Relaxed point defects in AsPd8 (Cmmm)

Each is one defect in a periodic cell, named by the atoms that it adds and removes. Nearby atoms may have rearranged, and its site needn't be the most stable one. Unless it was free, the lattice is the bulk crystal's, which may come from another functional.

One interstitial C atom (As6CPd48), relaxed in r2SCAN with the lattice free:
55
Lattice="-3.9444 0 -7.9369 5.9166 8.9719 11.9053 7.8941 0 -7.9395" pbc="T T T"
As 3.956 0.026 -11.949
Pd 3.95 1.457 -9.93
Pd 5.937 3.512 -9.925
Pd 5.929 1.487 -7.963
Pd 3.916 3.462 -7.982
As 3.944 0.026 -7.912
Pd 1.959 1.49 -7.95
Pd 0.003 1.485 -5.961
Pd 3.924 1.495 -5.951
Pd 7.92 1.495 -5.973
Pd 5.922 3.438 -5.962
Pd 1.962 3.517 -5.967
C 5.922 5.411 -5.962
Pd 7.935 5.457 -5.949
As 3.933 0.003 -3.966
Pd -1.953 1.49 -3.971
Pd 1.965 1.49 -3.975
Pd 5.915 1.487 -3.961
Pd 0.007 3.501 -3.975
Pd 3.91 3.473 -3.954
Pd 7.929 3.462 -3.942
Pd 5.916 5.465 -3.943
Pd 7.903 7.51 -3.931
Pd 0.012 1.484 -1.997
Pd 3.938 1.484 -1.987
Pd 1.975 3.518 -1.992
Pd 5.908 3.512 -1.999
Pd 7.895 5.443 -1.994
Pd 3.934 5.454 -1.994
Pd 5.907 7.487 -1.985
Pd 9.883 7.487 -2.002
Pd 7.886 7.51 -0.056
As 0.017 0.003 -0.019
Pd 1.986 1.49 -0.01
Pd 0.041 3.473 -0.031
Pd 3.944 3.501 -0.009
Pd 1.976 5.479 -0.005
Pd 5.914 5.477 -0.027
Pd 9.873 5.465 -0.044
Pd 3.944 7.471 -0.008
Pd 1.989 3.517 1.983
Pd 3.948 5.454 1.976
Pd 7.854 5.457 1.962
Pd 1.98 7.484 1.982
Pd 5.915 7.484 1.971
Pd 9.867 7.531 1.975
Pd 1.982 5.477 3.98
Pd 5.92 5.479 3.958
Pd 3.951 7.471 3.96
Pd 7.883 7.503 3.984
As 5.911 8.968 3.964
Pd 3.962 5.454 5.947
Pd 5.92 7.477 5.945
Pd 3.957 7.503 7.906
As 5.928 8.968 7.926
